Relaxed structures: P4/mmm MnIr(110) on Fm-3m Ca(110)

3 cells of MnIr(110) on 2 of Ca(110), with [1-10] along [1-10]; the film is strained by +2.9% and +1.8% in the plane and −2.6% along its normal. The learned potential PET-MAD placed the film on the substrate, for up to three pairs of terminations. DFT then relaxed up to 6 Å on each side of the interface, with the rest of the substrate held and the rest of the film rigid, and the same atoms of each slab alone.

The strained slab of P4/mmm MnIr(110) alone (18 Ir and 18 Mn atoms), relaxed in r2SCAN+rVV10:
36
Lattice="3.928 0 0 0 11.11 0 0 0 22.4" pbc="T T F"
Mn 0.009 2.782 6.413
Mn 0.009 6.485 6.413
Mn 0.009 10.189 6.413
Ir 1.97 0.932 6.557
Ir 1.97 4.635 6.557
Ir 1.97 8.338 6.557
Ir 0.006 0.932 8.334
Ir 0.006 4.635 8.334
Ir 0.006 8.338 8.334
Mn 1.97 2.783 8.361
Mn 1.97 6.486 8.361
Mn 1.97 10.19 8.361
Mn 0.006 2.783 10.243
Mn 0.006 6.486 10.243
Mn 0.006 10.19 10.243
Ir 1.97 0.931 10.252
Ir 1.97 4.635 10.252
Ir 1.97 8.338 10.252
Ir 0.006 0.931 12.14
Mn 1.97 2.783 12.14
Ir 0.006 4.635 12.14
Mn 1.97 6.486 12.14
Ir 0.006 8.338 12.14
Mn 1.97 10.19 12.14
Ir 1.97 0.931 14.019
Mn 0.006 2.783 14.019
Ir 1.97 4.635 14.019
Mn 0.006 6.486 14.019
Ir 1.97 8.338 14.019
Mn 0.006 10.19 14.019
Ir 0.006 0.931 15.898
Mn 1.97 2.783 15.898
Ir 0.006 4.635 15.898
Mn 1.97 6.486 15.898
Ir 0.006 8.338 15.898
Mn 1.97 10.19 15.898
